Relaxed surfaces of ZrNTa (P4/nmm)

Miller indices refer to the conventional cell with roughly a = 3.3 Å, c = 15.8 Å. A slab's termination, or an adsorbate's site, needn't be the most stable one. Unless it was free, the lattice is the bulk crystal's, which may come from another functional.

A (001) slab with H added as an adsorbate (HN16Ta16Zr16), relaxed in RPBE with the first 24 atoms held:
49
Lattice="6.6097 0 0 0 6.6097 0 0 0 28.7621" pbc="T T F"
N 0.826 0.826 6.23
N 4.131 0.826 6.23
N 0.826 4.131 6.23
N 4.131 4.131 6.23
Zr 2.479 2.479 6.394
Zr 5.783 2.479 6.394
Zr 2.479 5.783 6.394
Zr 5.783 5.783 6.394
N 2.479 2.479 8.488
N 5.783 2.479 8.488
N 2.479 5.783 8.488
N 5.783 5.783 8.488
Zr 0.826 0.826 8.619
Zr 4.131 0.826 8.619
Zr 0.826 4.131 8.619
Zr 4.131 4.131 8.619
Ta 2.479 2.479 10.67
Ta 5.783 2.479 10.67
Ta 2.479 5.783 10.67
Ta 5.783 5.783 10.67
Ta 0.826 0.826 12.302
Ta 4.131 0.826 12.302
Ta 0.826 4.131 12.302
Ta 4.131 4.131 12.302
Ta 2.482 2.482 13.975
Ta 5.78 2.482 13.975
Ta 2.482 5.78 13.975
Ta 5.78 5.78 13.975
Ta 0.826 0.826 15.583
Ta 4.131 0.826 15.614
Ta 0.826 4.131 15.614
Ta 4.131 4.131 15.616
Zr 2.462 2.462 17.665
Zr 5.8 2.462 17.665
Zr 2.462 5.8 17.665
Zr 5.8 5.8 17.665
N 0.826 0.826 17.788
N 4.131 0.826 17.815
N 0.826 4.131 17.815
N 4.131 4.131 17.808
Zr 4.131 0.826 19.912
Zr 0.826 4.131 19.912
Zr 4.131 4.131 19.887
N 2.49 2.49 20
N 5.772 2.49 20
N 2.49 5.772 20
N 5.772 5.772 20
Zr 0.826 0.826 20.092
H 0.826 0.826 22.042

A (001) slab with H added as an adsorbate (HN16Ta16Zr16), relaxed in RPBE with the first 24 atoms held:
49
Lattice="6.6097 0 0 0 6.6097 0 0 0 28.7621" pbc="T T F"
N 0.826 0.826 6.23
N 4.131 0.826 6.23
N 0.826 4.131 6.23
N 4.131 4.131 6.23
Zr 2.479 2.479 6.394
Zr 5.783 2.479 6.394
Zr 2.479 5.783 6.394
Zr 5.783 5.783 6.394
N 2.479 2.479 8.488
N 5.783 2.479 8.488
N 2.479 5.783 8.488
N 5.783 5.783 8.488
Zr 0.826 0.826 8.619
Zr 4.131 0.826 8.619
Zr 0.826 4.131 8.619
Zr 4.131 4.131 8.619
Ta 2.479 2.479 10.67
Ta 5.783 2.479 10.67
Ta 2.479 5.783 10.67
Ta 5.783 5.783 10.67
Ta 0.826 0.826 12.302
Ta 4.131 0.826 12.302
Ta 0.826 4.131 12.302
Ta 4.131 4.131 12.302
Ta 2.476 2.479 13.975
Ta 5.786 2.479 13.975
Ta 2.479 5.783 13.978
Ta 5.784 5.783 13.978
Ta 0.826 0.828 15.61
Ta 4.131 0.837 15.602
Ta 0.826 4.13 15.61
Ta 4.131 4.12 15.602
Zr 2.475 5.783 17.637
Zr 5.787 5.783 17.637
Zr 2.449 2.479 17.674
Zr 5.813 2.479 17.674
N 4.131 0.836 17.788
N 4.131 4.121 17.788
N 0.826 0.831 17.857
N 0.826 4.126 17.857
Zr 4.131 0.821 19.871
Zr 4.131 4.137 19.871
N 2.575 5.783 19.883
N 5.688 5.783 19.883
Zr 0.826 0.757 20.016
Zr 0.826 4.2 20.016
N 2.474 2.479 20.053
N 5.789 2.479 20.053
H 0.826 5.783 21.602

A (001) slab with N added as an adsorbate (N17Ta16Zr16), relaxed in RPBE with the first 24 atoms held:
49
Lattice="6.6097 0 0 0 6.6097 0 0 0 28.7621" pbc="T T F"
N 0.826 0.826 6.23
N 4.131 0.826 6.23
N 0.826 4.131 6.23
N 4.131 4.131 6.23
Zr 2.479 2.479 6.394
Zr 5.783 2.479 6.394
Zr 2.479 5.783 6.394
Zr 5.783 5.783 6.394
N 2.479 2.479 8.488
N 5.783 2.479 8.488
N 2.479 5.783 8.488
N 5.783 5.783 8.488
Zr 0.826 0.826 8.619
Zr 4.131 0.826 8.619
Zr 0.826 4.131 8.619
Zr 4.131 4.131 8.619
Ta 2.479 2.479 10.67
Ta 5.783 2.479 10.67
Ta 2.479 5.783 10.67
Ta 5.783 5.783 10.67
Ta 0.826 0.826 12.302
Ta 4.131 0.826 12.302
Ta 0.826 4.131 12.302
Ta 4.131 4.131 12.302
Ta 2.481 2.479 13.972
Ta 5.782 2.479 13.984
Ta 2.479 5.783 13.967
Ta 5.78 5.783 13.978
Ta 0.835 0.827 15.607
Ta 4.124 0.83 15.609
Ta 0.835 4.13 15.607
Ta 4.124 4.128 15.609
Zr 2.453 2.479 17.65
Zr 5.793 2.479 17.658
Zr 2.466 5.783 17.671
Zr 5.796 5.783 17.66
N 0.823 0.821 17.81
N 4.133 0.828 17.785
N 0.823 4.136 17.81
N 4.133 4.129 17.785
Zr 4.18 0.816 19.872
Zr 4.18 4.141 19.872
Zr 0.828 0.84 19.986
N 5.669 2.479 19.959
Zr 0.828 4.117 19.986
N 2.477 5.783 20.037
N 2.616 2.479 20.094
N 5.812 5.783 20.053
N 1.598 2.479 21.146

A (001) slab with N added as an adsorbate (N17Ta16Zr16), relaxed in RPBE with the first 24 atoms held:
49
Lattice="6.6097 0 0 0 6.6097 0 0 0 28.7621" pbc="T T F"
N 0.826 0.826 6.23
N 4.131 0.826 6.23
N 0.826 4.131 6.23
N 4.131 4.131 6.23
Zr 2.479 2.479 6.394
Zr 5.783 2.479 6.394
Zr 2.479 5.783 6.394
Zr 5.783 5.783 6.394
N 2.479 2.479 8.488
N 5.783 2.479 8.488
N 2.479 5.783 8.488
N 5.783 5.783 8.488
Zr 0.826 0.826 8.619
Zr 4.131 0.826 8.619
Zr 0.826 4.131 8.619
Zr 4.131 4.131 8.619
Ta 2.479 2.479 10.67
Ta 5.783 2.479 10.67
Ta 2.479 5.783 10.67
Ta 5.783 5.783 10.67
Ta 0.826 0.826 12.302
Ta 4.131 0.826 12.302
Ta 0.826 4.131 12.302
Ta 4.131 4.131 12.302
Ta 2.48 2.48 13.975
Ta 5.781 2.48 13.978
Ta 2.48 5.781 13.978
Ta 5.782 5.782 13.974
Ta 0.826 0.826 15.595
Ta 4.122 0.828 15.606
Ta 0.828 4.122 15.606
Ta 4.127 4.127 15.61
Zr 2.44 2.44 17.621
Zr 5.793 5.793 17.647
Zr 5.776 2.465 17.65
Zr 2.465 5.776 17.65
N 0.811 0.811 17.822
N 4.13 0.816 17.826
N 0.816 4.13 17.826
N 4.141 4.141 17.798
N 2.558 2.558 19.815
Zr 4.187 4.187 19.873
Zr 0.825 0.825 19.992
Zr 4.098 0.843 19.952
N 5.751 2.489 20.01
Zr 0.843 4.098 19.952
N 2.489 5.751 20.01
N 5.8 5.8 20.067
N 2.145 2.145 21.144
